Relaxed structures: W(110) on NaCl(001) (rock salt structure)

The metal film is strained to fit the substrate, and the learned potential PET-MAD placed it. DFT then relaxed the substrate's upper half and the film's two nearest planes, with the rest of the film rigid.

The substrate's slab alone (12 Cl and 12 Na atoms), relaxed in r2SCAN+rVV10:
24
Lattice="7.8732 0 0 0 7.8732 0 0 0 26.4646" pbc="T T F"
Cl 0.001 0 5.5
Cl 3.938 0 5.5
Cl 0.001 3.937 5.5
Cl 3.938 3.937 5.5
Na 1.97 1.969 5.595
Na 5.907 1.969 5.595
Na 1.97 5.905 5.595
Na 5.907 5.905 5.595
Na 0 0 8.342
Na 3.937 0 8.342
Cl 1.968 1.968 8.342
Cl 5.905 1.968 8.342
Na 0 3.937 8.342
Na 3.937 3.937 8.342
Cl 1.968 5.905 8.342
Cl 5.905 5.905 8.342
Na 1.98 1.976 11.089
Na 5.917 1.976 11.089
Na 1.98 5.913 11.089
Na 5.917 5.913 11.089
Cl 0.01 0.007 11.181
Cl 3.947 0.007 11.181
Cl 0.01 3.943 11.181
Cl 3.947 3.943 11.181

The strained film alone (36 W atoms), relaxed in r2SCAN+rVV10:
36
Lattice="7.8732 0 0 0 7.8732 0 0 0 26.4646" pbc="T T F"
W 7.066 0.504 13.434
W 1.817 1.379 13.434
W 4.442 2.253 13.434
W 7.066 3.128 13.434
W 1.817 4.003 13.434
W 4.442 4.878 13.434
W 7.066 5.753 13.434
W 1.817 6.628 13.434
W 4.442 7.502 13.434
W 3.122 0.509 15.615
W 5.746 1.383 15.615
W 0.497 2.258 15.615
W 3.122 3.133 15.615
W 5.746 4.008 15.615
W 0.497 4.883 15.615
W 3.122 5.757 15.615
W 5.746 6.632 15.615
W 0.497 7.507 15.615
W 7.057 0.508 17.869
W 1.808 1.383 17.869
W 4.433 2.258 17.869
W 7.057 3.133 17.869
W 1.808 4.007 17.869
W 4.433 4.882 17.869
W 7.057 5.757 17.869
W 1.808 6.632 17.869
W 4.433 7.507 17.869
W 3.12 0.508 20.104
W 5.745 1.383 20.104
W 0.496 2.258 20.104
W 3.12 3.133 20.104
W 5.745 4.007 20.104
W 0.496 4.882 20.104
W 3.12 5.757 20.104
W 5.745 6.632 20.104
W 0.496 7.507 20.104
